Relaxed structures: Al0.6875Ga0.3125As0.5P0.5/Al0.0625Ga0.9375As0.25P0.75 on GaP(110)

Each layer is strained to the substrate's lattice, and an alloy is one quasirandom cell.

Bulk Al0.6875Ga0.3125As0.5P0.5, strained in its (110) plane (11 Al, 8 As, 5 Ga and 8 P atoms), relaxed in r2SCAN+rVV10:
32
Lattice="7.6863 0 0 0 10.87 0 0 0 7.9701" pbc="T T T"
As 1.939 4.09 1.012
P 5.747 4.088 1.009
Al 3.892 5.505 0.997
Ga 7.637 5.454 1.042
P 1.937 9.472 1.012
P 5.75 9.468 1.013
Al 3.848 10.836 1.046
Al 7.682 10.791 1.002
Al 5.719 2.735 2.935
Al 1.925 8.122 2.944
P 3.858 1.322 2.973
As 7.671 1.324 2.975
Al 1.967 2.692 2.985
P 3.859 6.8 2.979
P 7.673 6.802 2.974
Ga 5.764 8.158 2.988
Al 3.891 0.011 4.929
Ga 7.681 5.5 4.935
As 1.935 4.085 4.967
As 5.75 4.079 4.968
Ga 3.848 5.542 4.982
As 1.934 9.47 4.969
P 5.749 9.468 4.963
Al 7.636 10.838 4.977
As 3.855 1.313 6.987
As 7.673 1.317 6.988
Al 1.922 2.739 6.978
Ga 5.762 2.779 7.025
P 3.86 6.802 6.986
As 7.673 6.808 6.988
Al 1.972 8.167 7.021
Al 5.717 8.212 6.973

A superlattice of the two layers (24 Al, 24 As, 40 Ga and 40 P atoms), relaxed in r2SCAN:
128
Lattice="7.6863 0 0 0 10.87 0 0 0 31.5556" pbc="T T T"
As 1.932 4.075 0.986
P 5.756 4.073 0.994
Al 3.89 5.482 1
Ga 7.641 5.463 1.02
P 1.929 9.487 0.992
P 5.76 9.489 0.99
Al 0.003 10.821 0.961
Al 3.842 10.847 1.01
Al 5.721 2.742 2.931
Al 1.925 8.129 2.92
P 3.861 1.322 2.95
As 7.67 1.326 2.957
Al 1.966 2.689 2.97
P 3.86 6.804 2.963
P 7.673 6.808 2.953
Ga 5.765 8.174 2.965
Al 3.891 0.014 4.908
As 1.937 4.09 4.948
Ga 7.682 5.505 4.913
As 1.935 9.472 4.948
P 5.749 9.472 4.949
As 5.75 4.086 4.958
Ga 3.849 5.551 4.969
Al 7.637 10.838 4.957
As 3.854 1.317 6.964
As 7.675 1.32 6.968
Al 1.922 2.744 6.962
Ga 5.763 2.782 7.01
P 3.86 6.807 6.973
As 7.674 6.811 6.966
Al 1.972 8.171 7.002
Al 5.718 8.215 6.957
As 1.939 4.09 8.973
P 5.747 4.092 8.962
Al 3.891 5.507 8.952
Ga 7.637 5.457 8.988
P 1.937 9.477 8.961
P 5.751 9.475 8.964
Al 3.848 10.839 8.989
Al 7.683 10.796 8.953
P 3.858 1.322 10.914
As 7.671 1.324 10.929
Al 1.968 2.691 10.949
Al 5.719 2.734 10.883
P 3.858 6.807 10.929
P 7.674 6.811 10.911
Al 1.926 8.129 10.893
Ga 5.764 8.167 10.94
Al 3.888 0.012 12.867
As 1.936 4.084 12.936
As 5.749 4.081 12.908
Ga 3.846 5.544 12.929
Ga 7.682 5.499 12.859
As 1.934 9.472 12.921
P 5.749 9.471 12.923
Al 7.639 10.844 12.935
As 3.844 1.339 14.903
As 7.68 1.339 14.941
P 3.853 6.791 14.936
As 7.677 6.8 14.905
Al 5.715 8.197 14.926
Al 1.923 2.775 14.981
Ga 5.757 2.787 14.97
Al 1.971 8.158 14.968
P 1.939 4.098 16.927
P 5.749 4.101 16.907
Ga 0 5.408 16.891
Ga 3.844 5.476 16.909
P 1.935 9.476 16.914
P 5.748 9.475 16.913
Al -0.001 10.798 16.909
Ga 3.839 10.829 16.896
Ga 5.765 2.751 18.826
As 0.013 1.334 18.876
As 3.833 1.338 18.883
Ga 1.924 2.798 18.889
As 0.006 6.796 18.882
P 3.834 6.799 18.878
Ga 1.964 8.197 18.888
Ga 5.72 8.182 18.889
As 5.756 4.074 20.849
Ga 3.802 5.483 20.84
P 1.93 4.08 20.862
Ga 0.041 5.449 20.892
P 1.927 9.494 20.862
P 5.759 9.492 20.856
Ga 3.844 10.847 20.893
Ga 7.685 10.843 20.885
P 0.008 1.341 22.799
P 3.836 1.338 22.803
Ga 1.931 2.711 22.79
Ga 5.757 2.676 22.829
P 0.005 6.798 22.802
P 3.836 6.793 22.791
Ga 1.925 8.144 22.797
Ga 5.759 8.134 22.787
P 1.93 4.08 24.715
P 5.756 4.081 24.719
Ga 0.002 5.413 24.698
Ga 3.84 5.451 24.731
P 1.926 9.487 24.725
P 5.756 9.486 24.722
Al 0.004 10.825 24.696
Ga 3.835 10.835 24.699
As 0.011 1.334 26.685
As 3.835 1.337 26.7
Ga 1.921 2.796 26.685
Ga 5.768 2.758 26.654
As 0.006 6.788 26.703
P 3.836 6.792 26.689
Ga 1.963 8.195 26.693
Ga 5.722 8.183 26.695
P 1.93 4.081 28.653
As 5.757 4.077 28.677
Ga 0.042 5.452 28.726
Ga 3.803 5.487 28.659
P 1.927 9.492 28.668
P 5.759 9.491 28.66
Ga 3.847 10.844 28.713
Ga 7.683 10.836 28.688
P 0.004 1.323 30.604
P 3.841 1.323 30.635
Ga 1.926 2.681 30.551
Ga 5.762 2.668 30.645
P 0.001 6.807 30.64
P 3.843 6.808 30.607
Ga 5.763 8.149 30.592
Ga 1.924 8.152 30.606
